Relaxed surfaces of NiSnB2O6 (P2/c)

Miller indices refer to the conventional cell with roughly a = 5.6 Å, b = 4.7 Å, c = 7.3 Å, beta = 103.4°. A slab's termination, or an adsorbate's site, needn't be the most stable one. Unless it was free, the lattice is the bulk crystal's, which may come from another functional.

A (11-2) slab with OH added as an adsorbate (B24HNi12O73Sn12, net moment 1 μB), relaxed in r2SCAN+U with the first 40 atoms held:
122
Lattice="11.8762 0 0 2.9234 11.632 0 0 0 21.4883" pbc="T T F"
O 10.303 0.831 5.933
O 5.637 1.757 5.927
O 5.825 6.648 5.932
O 13.037 7.573 5.927
O 2.185 3.582 5.962
O 9.279 4.617 5.96
O 9.585 9.398 5.963
O 4.803 10.433 5.96
B 4.549 1.95 6.633
O 11.396 2.853 6.573
O 7.046 4.1 6.562
B 2.188 4.724 6.619
O 3.294 5.613 6.641
B 11.949 7.766 6.633
O 6.919 8.669 6.573
O 2.571 9.915 6.562
B 9.588 10.54 6.619
O 10.695 11.429 6.642
O 3.431 1.103 6.658
B 10.324 1.969 6.672
B 8.163 4.968 6.687
O 10.83 6.919 6.658
B 5.847 7.786 6.672
B 3.687 10.783 6.687
Ni 1.486 1.988 6.832
Sn 5.215 4.948 6.805
Sn 11.076 4.884 6.778
Ni 8.885 7.805 6.833
Sn 6.6 10.701 6.778
Sn 12.615 10.763 6.805
Ni 7.33 1.927 6.852
Ni 2.854 7.743 6.852
O 12.969 5.155 7.422
O 8.493 10.971 7.423
O 0.722 0.225 7.523
O 4.452 3.103 7.517
O 8.12 6.043 7.522
O 11.852 8.919 7.518
O 9.281 2.246 7.565
O 4.804 8.063 7.565
O 6.683 1.714 8.734
O 1.829 2.616 8.746
O 10.376 4.705 8.703
O 5.518 5.552 8.708
O 2.212 7.54 8.735
O 5.912 10.516 8.717
O 12.909 11.363 8.71
O 9.215 8.447 8.776
O 4.036 0.876 9.442
B 2.966 0.04 9.489
Ni 11.869 0.003 9.49
O 11.509 2.103 9.452
B 6.67 2.844 9.47
Sn 3.696 2.91 9.488
Sn 9.634 2.906 9.49
B 12.596 2.969 9.504
O 7.759 3.708 9.512
O 3.361 4.944 9.526
Ni 1.465 5.815 9.494
B 4.431 5.781 9.49
Ni 7.399 5.806 9.492
B 10.371 5.848 9.487
O 11.438 6.69 9.451
O 7.029 7.911 9.479
B 2.198 8.664 9.478
Sn 5.161 8.726 9.503
Sn 11.099 8.721 9.489
O 3.286 9.529 9.533
O 10.753 10.752 9.54
Ni 8.85 11.627 9.519
B 11.822 11.593 9.493
B 8.116 8.768 9.564
O 5.564 3.204 10.227
O 12.581 4.094 10.247
O 12.963 9.018 10.234
O 1.872 0.274 10.259
O 8.891 1.108 10.272
O 9.285 6.072 10.269
O 4.426 6.925 10.277
O 8.11 9.872 10.351
O 9.99 3.563 11.415
O 6.693 5.566 11.443
O 5.534 9.396 11.442
O 14.042 11.419 11.44
O 6.299 0.686 11.538
O 2.936 2.725 11.455
O 10.338 8.52 11.473
O 1.841 6.477 11.568
Ni 5.912 3.828 12.148
Ni 11.944 3.876 12.132
Sn 2.165 0.885 12.166
Sn 8.188 0.935 12.201
Sn 9.596 6.647 12.178
Sn 3.738 6.744 12.214
Ni 13.323 9.644 12.152
Ni 7.435 9.688 12.214
O 4.087 0.256 12.272
B 11.092 0.856 12.282
B 5.198 1.12 12.338
B 8.954 3.832 12.319
B 2.845 3.867 12.35
O 3.964 4.71 12.327
O 11.517 6.012 12.341
B 6.655 6.641 12.282
B 4.478 9.676 12.33
B 10.243 9.683 12.304
O 11.357 10.525 12.326
O 12.202 1.733 12.392
O 7.876 2.959 12.412
B 12.62 6.908 12.365
O 7.782 7.494 12.388
O 3.418 8.77 12.422
O 9.98 1.194 13.028
O 5.225 2.242 13.029
O 5.54 6.977 13.008
O 12.614 8.052 13.019
O 9.149 9.954 13.002
O 4.406 10.845 13.006
O 1.759 4.048 13.063
O 8.992 4.96 13.072
O 6.802 9.578 13.916
H 7.495 9.921 14.496

A (11-2) slab with OH added as an adsorbate (B24HNi12O73Sn12, net moment 1 μB), relaxed in r2SCAN+U with the first 40 atoms held:
122
Lattice="11.8762 0 0 2.9234 11.632 0 0 0 21.4883" pbc="T T F"
O 10.303 0.831 5.933
O 5.637 1.757 5.927
O 5.825 6.648 5.932
O 13.037 7.573 5.927
O 2.185 3.582 5.962
O 9.279 4.617 5.96
O 9.585 9.398 5.963
O 4.803 10.433 5.96
B 4.549 1.95 6.633
O 11.396 2.853 6.573
O 7.046 4.1 6.562
B 2.188 4.724 6.619
O 3.294 5.613 6.641
B 11.949 7.766 6.633
O 6.919 8.669 6.573
O 2.571 9.915 6.562
B 9.588 10.54 6.619
O 10.695 11.429 6.642
O 3.431 1.103 6.658
B 10.324 1.969 6.672
B 8.163 4.968 6.687
O 10.83 6.919 6.658
B 5.847 7.786 6.672
B 3.687 10.783 6.687
Ni 1.486 1.988 6.832
Sn 5.215 4.948 6.805
Sn 11.076 4.884 6.778
Ni 8.885 7.805 6.833
Sn 6.6 10.701 6.778
Sn 12.615 10.763 6.805
Ni 7.33 1.927 6.852
Ni 2.854 7.743 6.852
O 12.969 5.155 7.422
O 8.493 10.971 7.423
O 0.722 0.225 7.523
O 4.452 3.103 7.517
O 8.12 6.043 7.522
O 11.852 8.919 7.518
O 9.281 2.246 7.565
O 4.804 8.063 7.565
O 6.683 1.712 8.735
O 1.828 2.616 8.746
O 10.376 4.703 8.703
O 5.519 5.552 8.708
O 2.212 7.54 8.736
O 5.912 10.515 8.717
O 12.909 11.362 8.71
O 9.215 8.446 8.776
O 4.035 0.876 9.439
O 11.438 6.69 9.45
B 2.965 0.04 9.488
Ni 11.869 0.002 9.49
O 11.509 2.103 9.453
B 6.67 2.842 9.471
Sn 3.695 2.91 9.488
Sn 9.634 2.904 9.49
B 12.596 2.969 9.504
O 7.759 3.706 9.513
O 3.361 4.944 9.526
Ni 1.465 5.815 9.494
B 4.432 5.781 9.491
Ni 7.4 5.804 9.491
B 10.372 5.847 9.486
O 7.029 7.912 9.481
B 2.198 8.663 9.479
Sn 5.161 8.725 9.504
Sn 11.099 8.72 9.488
O 3.287 9.528 9.534
O 10.753 10.751 9.54
Ni 8.85 11.627 9.519
B 11.822 11.592 9.493
B 8.117 8.769 9.565
O 5.563 3.203 10.227
O 12.58 4.094 10.246
O 12.964 9.018 10.235
O 1.872 0.274 10.258
O 8.892 1.106 10.274
O 9.285 6.069 10.269
O 4.428 6.924 10.278
O 8.111 9.874 10.352
O 9.991 3.56 11.416
O 6.694 5.562 11.448
O 5.534 9.399 11.441
O 14.04 11.416 11.442
O 6.301 0.679 11.541
O 2.933 2.725 11.454
O 10.34 8.515 11.47
O 1.841 6.478 11.567
Ni 5.911 3.826 12.148
Ni 11.945 3.875 12.133
Sn 2.164 0.883 12.167
Sn 8.188 0.931 12.203
Sn 9.597 6.642 12.178
Sn 3.739 6.743 12.215
Ni 13.323 9.641 12.152
Ni 7.431 9.705 12.212
O 4.086 0.251 12.259
B 11.091 0.852 12.284
B 5.195 1.115 12.335
B 8.954 3.828 12.32
B 2.845 3.867 12.348
O 3.965 4.709 12.326
O 11.518 6.01 12.341
B 6.657 6.633 12.291
B 4.477 9.676 12.33
B 10.241 9.676 12.306
O 11.352 10.519 12.327
O 12.201 1.73 12.393
O 7.875 2.955 12.412
B 12.622 6.906 12.365
O 7.785 7.486 12.404
O 3.418 8.77 12.419
O 9.98 1.19 13.03
O 5.217 2.238 13.023
O 5.54 6.971 13.016
O 12.614 8.05 13.02
O 9.144 9.933 13.008
O 4.405 10.843 13.006
O 1.76 4.05 13.063
O 8.994 4.955 13.074
O 6.782 9.605 13.903
H 7.548 9.594 14.492

A (11-2) slab with OH added as an adsorbate (B24HNi12O73Sn12, net moment 1 μB), relaxed in r2SCAN+U with the first 40 atoms held:
122
Lattice="11.8762 0 0 2.9234 11.632 0 0 0 21.4883" pbc="T T F"
O 10.303 0.831 5.933
O 5.637 1.757 5.927
O 5.825 6.648 5.932
O 13.037 7.573 5.927
O 2.185 3.582 5.962
O 9.279 4.617 5.96
O 9.585 9.398 5.963
O 4.803 10.433 5.96
B 4.549 1.95 6.633
O 11.396 2.853 6.573
O 7.046 4.1 6.562
B 2.188 4.724 6.619
O 3.294 5.613 6.641
B 11.949 7.766 6.633
O 6.919 8.669 6.573
O 2.571 9.915 6.562
B 9.588 10.54 6.619
O 10.695 11.429 6.642
O 3.431 1.103 6.658
B 10.324 1.969 6.672
B 8.163 4.968 6.687
O 10.83 6.919 6.658
B 5.847 7.786 6.672
B 3.687 10.783 6.687
Ni 1.486 1.988 6.832
Sn 5.215 4.948 6.805
Sn 11.076 4.884 6.778
Ni 8.885 7.805 6.833
Sn 6.6 10.701 6.778
Sn 12.615 10.763 6.805
Ni 7.33 1.927 6.852
Ni 2.854 7.743 6.852
O 12.969 5.155 7.422
O 8.493 10.971 7.423
O 0.722 0.225 7.523
O 4.452 3.103 7.517
O 8.12 6.043 7.522
O 11.852 8.919 7.518
O 9.281 2.246 7.565
O 4.804 8.063 7.565
O 6.686 1.712 8.741
O 10.374 4.706 8.706
O 5.517 5.55 8.708
O 2.21 7.538 8.733
O 5.908 10.522 8.712
O 12.912 11.366 8.71
O 1.833 2.61 8.751
O 9.217 8.444 8.773
B 2.971 0.035 9.495
Ni 11.873 0 9.488
O 4.041 0.873 9.466
O 11.512 2.101 9.46
B 6.674 2.842 9.475
Sn 3.702 2.909 9.488
Sn 9.637 2.907 9.492
B 12.6 2.966 9.507
O 7.762 3.708 9.518
O 3.359 4.94 9.526
Ni 1.461 5.816 9.49
B 4.429 5.779 9.49
Ni 7.4 5.815 9.489
B 10.37 5.851 9.491
O 11.438 6.69 9.451
O 7.028 7.919 9.473
B 2.193 8.667 9.47
Sn 5.156 8.725 9.491
Sn 11.094 8.723 9.492
O 3.279 9.534 9.513
O 10.753 10.758 9.532
Ni 8.853 11.617 9.526
B 11.824 11.594 9.493
B 8.116 8.783 9.558
O 5.567 3.203 10.233
O 12.586 4.093 10.248
O 12.964 9.021 10.231
O 1.877 0.27 10.267
O 8.902 1.106 10.279
O 9.284 6.077 10.275
O 4.421 6.923 10.274
O 8.106 9.884 10.34
O 9.998 3.567 11.419
O 6.687 5.578 11.45
O 5.489 9.396 11.402
O 2.946 2.725 11.46
O 10.362 8.519 11.471
O 14.087 11.407 11.468
O 6.298 0.671 11.58
O 1.832 6.477 11.564
Ni 5.92 3.838 12.149
Ni 11.946 3.893 12.133
Sn 2.174 0.891 12.162
Sn 8.2 0.93 12.208
Sn 9.594 6.675 12.18
Sn 3.726 6.751 12.206
Ni 13.319 9.641 12.15
B 11.11 0.851 12.301
B 8.957 3.843 12.315
O 3.967 4.717 12.326
O 11.512 6.014 12.348
B 6.643 6.65 12.288
B 4.465 9.664 12.309
Ni 7.437 9.665 12.282
B 10.283 9.674 12.347
O 11.395 10.529 12.3
O 4.093 0.252 12.364
B 5.208 1.124 12.379
O 12.221 1.728 12.422
O 7.884 2.961 12.412
B 2.851 3.872 12.35
B 12.616 6.907 12.368
O 7.765 7.509 12.412
O 3.396 8.782 12.428
O 9.995 1.196 13.031
O 5.229 2.261 13.044
O 5.525 6.994 13.01
O 12.616 8.048 13.026
O 4.482 10.817 13.046
O 1.764 4.054 13.062
O 8.984 4.977 13.058
O 9.22 9.878 13.082
O 6.594 9.587 13.978
H 6.771 10.424 14.434

A (11-2) slab with OH added as an adsorbate (B24HNi12O73Sn12, net moment 1 μB), relaxed in r2SCAN+U with the first 40 atoms held:
122
Lattice="11.8762 0 0 2.9234 11.632 0 0 0 21.4883" pbc="T T F"
O 10.303 0.831 5.933
O 5.637 1.757 5.927
O 5.825 6.648 5.932
O 13.037 7.573 5.927
O 2.185 3.582 5.962
O 9.279 4.617 5.96
O 9.585 9.398 5.963
O 4.803 10.433 5.96
B 4.549 1.95 6.633
O 11.396 2.853 6.573
O 7.046 4.1 6.562
B 2.188 4.724 6.619
O 3.294 5.613 6.641
B 11.949 7.766 6.633
O 6.919 8.669 6.573
O 2.571 9.915 6.562
B 9.588 10.54 6.619
O 10.695 11.429 6.642
O 3.431 1.103 6.658
B 10.324 1.969 6.672
B 8.163 4.968 6.687
O 10.83 6.919 6.658
B 5.847 7.786 6.672
B 3.687 10.783 6.687
Ni 1.486 1.988 6.832
Sn 5.215 4.948 6.805
Sn 11.076 4.884 6.778
Ni 8.885 7.805 6.833
Sn 6.6 10.701 6.778
Sn 12.615 10.763 6.805
Ni 7.33 1.927 6.852
Ni 2.854 7.743 6.852
O 12.969 5.155 7.422
O 8.493 10.971 7.423
O 0.722 0.225 7.523
O 4.452 3.103 7.517
O 8.12 6.043 7.522
O 11.852 8.919 7.518
O 9.281 2.246 7.565
O 4.804 8.063 7.565
O 6.685 1.715 8.738
O 1.832 2.612 8.749
O 10.374 4.704 8.705
O 5.517 5.551 8.709
O 2.212 7.537 8.735
O 5.905 10.522 8.713
O 12.912 11.367 8.71
O 9.221 8.437 8.769
B 2.969 0.037 9.494
Ni 11.872 0.001 9.489
O 4.04 0.873 9.459
O 11.511 2.102 9.457
B 6.673 2.844 9.474
Sn 3.7 2.908 9.49
Sn 9.635 2.906 9.491
B 12.599 2.966 9.507
O 7.76 3.711 9.518
O 3.361 4.941 9.53
Ni 1.463 5.814 9.492
B 4.43 5.779 9.493
Ni 7.398 5.815 9.489
B 10.369 5.849 9.488
O 11.437 6.688 9.453
O 7.03 7.919 9.474
B 2.195 8.665 9.472
Sn 5.157 8.726 9.495
Sn 11.095 8.722 9.494
B 8.118 8.783 9.549
O 3.28 9.532 9.518
O 10.756 10.755 9.532
Ni 8.855 11.618 9.517
B 11.824 11.594 9.492
O 5.567 3.2 10.236
O 12.585 4.092 10.249
O 12.963 9.019 10.231
O 1.876 0.275 10.266
O 8.895 1.108 10.277
O 9.283 6.074 10.272
O 4.424 6.923 10.279
O 8.111 9.889 10.32
O 9.993 3.566 11.418
O 5.487 9.397 11.412
O 2.945 2.719 11.464
O 6.681 5.575 11.45
O 10.359 8.518 11.477
O 14.064 11.413 11.453
O 6.304 0.653 11.581
O 1.836 6.474 11.566
Ni 11.948 3.88 12.134
Sn 2.172 0.882 12.172
Sn 8.201 0.928 12.208
Ni 5.916 3.831 12.151
Sn 3.729 6.75 12.212
Sn 9.602 6.663 12.175
Ni 13.317 9.639 12.15
Ni 7.428 9.695 12.238
O 4.095 0.235 12.337
B 11.104 0.853 12.29
B 8.953 3.839 12.316
O 3.968 4.714 12.332
O 11.517 6.005 12.349
B 6.647 6.646 12.289
B 4.453 9.673 12.308
O 11.386 10.525 12.312
B 5.207 1.108 12.37
O 12.215 1.729 12.407
O 7.879 2.959 12.413
B 2.851 3.868 12.354
B 12.619 6.902 12.368
O 7.775 7.496 12.417
O 3.393 8.775 12.43
B 10.283 9.663 12.366
O 9.992 1.198 13.03
O 5.224 2.246 13.035
O 5.533 7.001 13.016
O 12.613 8.044 13.024
O 4.445 10.826 13.028
O 1.763 4.049 13.066
O 8.983 4.973 13.062
O 9.221 9.841 13.115
O 6.783 9.524 14.051
H 7.652 9.633 14.491

A (11-2) slab with OH added as an adsorbate (B24HNi12O73Sn12, net moment 1 μB), relaxed in r2SCAN+U with the first 40 atoms held:
122
Lattice="11.8762 0 0 2.9234 11.632 0 0 0 21.4883" pbc="T T F"
O 10.303 0.831 5.933
O 5.637 1.757 5.927
O 5.825 6.648 5.932
O 13.037 7.573 5.927
O 2.185 3.582 5.962
O 9.279 4.617 5.96
O 9.585 9.398 5.963
O 4.803 10.433 5.96
B 4.549 1.95 6.633
O 11.396 2.853 6.573
O 7.046 4.1 6.562
B 2.188 4.724 6.619
O 3.294 5.613 6.641
B 11.949 7.766 6.633
O 6.919 8.669 6.573
O 2.571 9.915 6.562
B 9.588 10.54 6.619
O 10.695 11.429 6.642
O 3.431 1.103 6.658
B 10.324 1.969 6.672
B 8.163 4.968 6.687
O 10.83 6.919 6.658
B 5.847 7.786 6.672
B 3.687 10.783 6.687
Ni 1.486 1.988 6.832
Sn 5.215 4.948 6.805
Sn 11.076 4.884 6.778
Ni 8.885 7.805 6.833
Sn 6.6 10.701 6.778
Sn 12.615 10.763 6.805
Ni 7.33 1.927 6.852
Ni 2.854 7.743 6.852
O 12.969 5.155 7.422
O 8.493 10.971 7.423
O 0.722 0.225 7.523
O 4.452 3.103 7.517
O 8.12 6.043 7.522
O 11.852 8.919 7.518
O 9.281 2.246 7.565
O 4.804 8.063 7.565
O 6.683 1.712 8.734
O 1.828 2.617 8.745
O 10.375 4.703 8.703
O 5.519 5.552 8.708
O 2.213 7.539 8.736
O 5.912 10.515 8.717
O 12.908 11.362 8.709
O 9.214 8.447 8.775
O 4.035 0.877 9.437
O 11.437 6.689 9.449
B 2.965 0.04 9.487
Ni 11.869 0.002 9.489
O 11.509 2.103 9.452
B 6.67 2.842 9.47
Sn 3.695 2.91 9.488
Sn 9.634 2.903 9.49
B 12.596 2.969 9.504
O 7.759 3.706 9.513
O 3.362 4.945 9.527
Ni 1.465 5.814 9.494
B 4.433 5.781 9.491
Ni 7.4 5.804 9.493
B 10.371 5.846 9.486
O 7.029 7.912 9.484
B 2.199 8.663 9.48
Sn 5.161 8.725 9.503
Sn 11.099 8.719 9.488
O 3.287 9.528 9.535
O 10.753 10.75 9.539
Ni 8.85 11.628 9.518
B 11.822 11.591 9.493
B 8.117 8.769 9.564
O 5.563 3.203 10.227
O 12.58 4.094 10.246
O 12.964 9.017 10.235
O 1.871 0.275 10.257
O 8.891 1.106 10.274
O 9.285 6.07 10.269
O 4.429 6.924 10.279
O 8.11 9.876 10.35
O 9.99 3.558 11.416
O 5.536 9.401 11.44
O 14.039 11.414 11.441
O 6.301 0.679 11.538
O 2.932 2.724 11.453
O 6.697 5.563 11.45
O 10.337 8.514 11.468
O 1.843 6.477 11.568
Ni 5.91 3.826 12.147
Ni 11.945 3.874 12.132
O 4.085 0.252 12.25
Sn 2.163 0.885 12.165
Sn 8.187 0.929 12.203
Sn 9.597 6.639 12.178
Sn 3.742 6.742 12.217
Ni 13.322 9.64 12.151
Ni 7.427 9.718 12.205
B 11.09 0.85 12.284
B 5.195 1.113 12.332
B 8.954 3.825 12.321
B 2.845 3.866 12.348
O 3.965 4.708 12.326
O 11.519 6.011 12.341
B 6.66 6.631 12.298
B 4.478 9.676 12.33
B 10.236 9.675 12.302
O 11.349 10.518 12.328
O 12.199 1.73 12.392
O 7.875 2.953 12.413
B 12.623 6.906 12.365
O 7.788 7.481 12.423
O 3.421 8.769 12.418
O 9.979 1.187 13.03
O 5.215 2.237 13.02
O 5.541 6.966 13.021
O 12.615 8.05 13.019
O 9.139 9.935 13.001
O 4.404 10.845 13.004
O 1.759 4.047 13.063
O 8.998 4.95 13.076
O 6.762 9.633 13.885
H 7.509 9.442 14.466

A (11-2) slab with O added as an adsorbate (B24Ni12O73Sn12), relaxed in r2SCAN+U with the first 40 atoms held:
121
Lattice="11.8762 0 0 2.9234 11.632 0 0 0 21.4883" pbc="T T F"
O 10.303 0.831 5.933
O 5.637 1.757 5.927
O 5.825 6.648 5.932
O 13.037 7.573 5.927
O 2.185 3.582 5.962
O 9.279 4.617 5.96
O 9.585 9.398 5.963
O 4.803 10.433 5.96
B 4.549 1.95 6.633
O 11.396 2.853 6.573
O 7.046 4.1 6.562
B 2.188 4.724 6.619
O 3.294 5.613 6.641
B 11.949 7.766 6.633
O 6.919 8.669 6.573
O 2.571 9.915 6.562
B 9.588 10.54 6.619
O 10.695 11.429 6.642
O 3.431 1.103 6.658
B 10.324 1.969 6.672
B 8.163 4.968 6.687
O 10.83 6.919 6.658
B 5.847 7.786 6.672
B 3.687 10.783 6.687
Ni 1.486 1.988 6.832
Sn 5.215 4.948 6.805
Sn 11.076 4.884 6.778
Ni 8.885 7.805 6.833
Sn 6.6 10.701 6.778
Sn 12.615 10.763 6.805
Ni 7.33 1.927 6.852
Ni 2.854 7.743 6.852
O 12.969 5.155 7.422
O 8.493 10.971 7.423
O 0.722 0.225 7.523
O 4.452 3.103 7.517
O 8.12 6.043 7.522
O 11.852 8.919 7.518
O 9.281 2.246 7.565
O 4.804 8.063 7.565
O 6.685 1.714 8.735
O 1.828 2.617 8.746
O 10.373 4.704 8.704
O 5.517 5.554 8.709
O 2.213 7.541 8.736
O 5.914 10.517 8.717
O 12.91 11.361 8.711
O 9.217 8.447 8.774
O 4.036 0.878 9.443
B 2.966 0.041 9.49
Ni 5.929 -0.001 9.522
Ni 11.87 0.002 9.492
O 11.51 2.102 9.456
B 6.67 2.844 9.471
Sn 3.696 2.912 9.487
Sn 9.635 2.904 9.492
B 12.597 2.969 9.506
O 7.76 3.706 9.516
O 3.36 4.947 9.525
Ni 1.466 5.815 9.497
B 4.431 5.783 9.492
Ni 7.4 5.804 9.492
B 10.371 5.847 9.49
O 11.439 6.689 9.45
O 7.03 7.913 9.478
B 2.198 8.665 9.479
Sn 5.159 8.725 9.497
Sn 11.101 8.719 9.488
O 3.287 9.53 9.532
O 10.754 10.751 9.54
B 11.824 11.591 9.495
B 8.119 8.766 9.562
O 5.563 3.207 10.226
O 12.58 4.094 10.248
O 12.965 9.019 10.237
O 1.873 0.276 10.259
O 8.895 1.105 10.276
O 9.287 6.072 10.274
O 4.43 6.925 10.282
O 8.116 9.872 10.352
O 9.99 3.561 11.419
O 5.547 9.405 11.423
O 6.298 0.691 11.533
O 2.93 2.729 11.451
O 6.694 5.563 11.452
O 10.341 8.513 11.467
O 14.056 11.41 11.454
O 1.847 6.475 11.572
Ni 11.942 3.878 12.134
Sn 2.164 0.895 12.165
Sn 8.185 0.931 12.206
Ni 5.91 3.827 12.15
Sn 9.6 6.648 12.186
Sn 3.744 6.745 12.222
Ni 13.325 9.642 12.156
Ni 7.415 9.706 12.188
O 4.084 0.249 12.266
B 11.094 0.85 12.291
B 5.196 1.114 12.335
B 8.951 3.831 12.321
B 2.843 3.871 12.347
O 3.964 4.709 12.328
O 11.52 6.011 12.345
B 6.655 6.629 12.299
B 4.508 9.672 12.344
B 10.223 9.686 12.287
O 11.343 10.521 12.326
O 12.202 1.733 12.398
O 7.874 2.957 12.413
B 12.628 6.904 12.371
O 7.78 7.489 12.415
O 3.442 8.774 12.428
O 9.981 1.187 13.029
O 5.208 2.242 13.017
O 5.542 6.963 13.029
O 12.624 8.049 13.022
O 9.114 9.957 12.955
O 4.447 10.844 13.021
O 1.755 4.054 13.06
O 8.991 4.959 13.073
O 6.718 9.608 13.786

A (11-2) slab with O added as an adsorbate (B24Ni12O73Sn12, net moment 2 μB), relaxed in r2SCAN+U with the first 40 atoms held:
121
Lattice="11.8762 0 0 2.9234 11.632 0 0 0 21.4883" pbc="T T F"
O 10.303 0.831 5.933
O 5.637 1.757 5.927
O 5.825 6.648 5.932
O 13.037 7.573 5.927
O 2.185 3.582 5.962
O 9.279 4.617 5.96
O 9.585 9.398 5.963
O 4.803 10.433 5.96
B 4.549 1.95 6.633
O 11.396 2.853 6.573
O 7.046 4.1 6.562
B 2.188 4.724 6.619
O 3.294 5.613 6.641
B 11.949 7.766 6.633
O 6.919 8.669 6.573
O 2.571 9.915 6.562
B 9.588 10.54 6.619
O 10.695 11.429 6.642
O 3.431 1.103 6.658
B 10.324 1.969 6.672
B 8.163 4.968 6.687
O 10.83 6.919 6.658
B 5.847 7.786 6.672
B 3.687 10.783 6.687
Ni 1.486 1.988 6.832
Sn 5.215 4.948 6.805
Sn 11.076 4.884 6.778
Ni 8.885 7.805 6.833
Sn 6.6 10.701 6.778
Sn 12.615 10.763 6.805
Ni 7.33 1.927 6.852
Ni 2.854 7.743 6.852
O 12.969 5.155 7.422
O 8.493 10.971 7.423
O 0.722 0.225 7.523
O 4.452 3.103 7.517
O 8.12 6.043 7.522
O 11.852 8.919 7.518
O 9.281 2.246 7.565
O 4.804 8.063 7.565
O 6.686 1.713 8.741
O 10.373 4.705 8.706
O 5.518 5.551 8.709
O 2.211 7.537 8.733
O 5.907 10.524 8.712
O 12.912 11.366 8.71
O 1.833 2.611 8.751
O 9.216 8.446 8.774
O 11.437 6.689 9.45
B 2.971 0.037 9.496
Ni 11.873 0.001 9.489
O 4.043 0.873 9.463
O 11.512 2.102 9.458
B 6.674 2.843 9.475
Sn 3.702 2.907 9.49
Sn 9.636 2.905 9.493
B 12.601 2.966 9.508
O 7.762 3.71 9.519
O 3.361 4.94 9.529
Ni 1.462 5.814 9.491
B 4.43 5.778 9.492
Ni 7.399 5.816 9.49
B 10.369 5.85 9.489
O 7.028 7.918 9.477
B 2.194 8.666 9.469
Sn 5.155 8.725 9.486
Sn 11.095 8.722 9.489
O 3.279 9.533 9.511
O 10.753 10.756 9.53
Ni 8.855 11.617 9.525
B 11.824 11.594 9.492
B 8.116 8.783 9.561
O 5.568 3.205 10.234
O 12.586 4.092 10.249
O 12.964 9.02 10.229
O 1.879 0.275 10.269
O 8.899 1.106 10.278
O 9.283 6.076 10.274
O 4.424 6.923 10.276
O 8.104 9.884 10.345
O 9.997 3.566 11.419
O 5.485 9.402 11.392
O 2.949 2.723 11.466
O 6.682 5.581 11.46
O 10.364 8.514 11.469
O 14.079 11.411 11.459
O 6.305 0.665 11.576
O 1.836 6.475 11.56
Ni 11.949 3.886 12.135
Ni 13.316 9.64 12.148
Sn 2.18 0.884 12.172
Sn 8.202 0.928 12.21
Ni 5.919 3.829 12.153
Sn 9.603 6.67 12.178
Sn 3.727 6.752 12.206
O 4.097 0.231 12.343
B 11.111 0.851 12.296
B 8.956 3.841 12.315
O 3.973 4.72 12.332
O 11.517 6.008 12.345
B 6.649 6.658 12.29
B 4.454 9.671 12.294
Ni 7.43 9.685 12.291
B 10.282 9.672 12.338
O 11.395 10.525 12.298
B 5.21 1.107 12.373
O 12.224 1.726 12.416
O 7.883 2.959 12.413
B 2.854 3.873 12.354
B 12.619 6.903 12.366
O 7.775 7.511 12.412
O 3.392 8.779 12.415
O 9.997 1.196 13.029
O 5.219 2.248 13.031
O 5.533 7.024 13.011
O 12.618 8.044 13.023
O 4.468 10.816 13.032
O 1.766 4.059 13.062
O 8.982 4.977 13.056
O 9.215 9.885 13.067
O 6.637 9.517 13.896
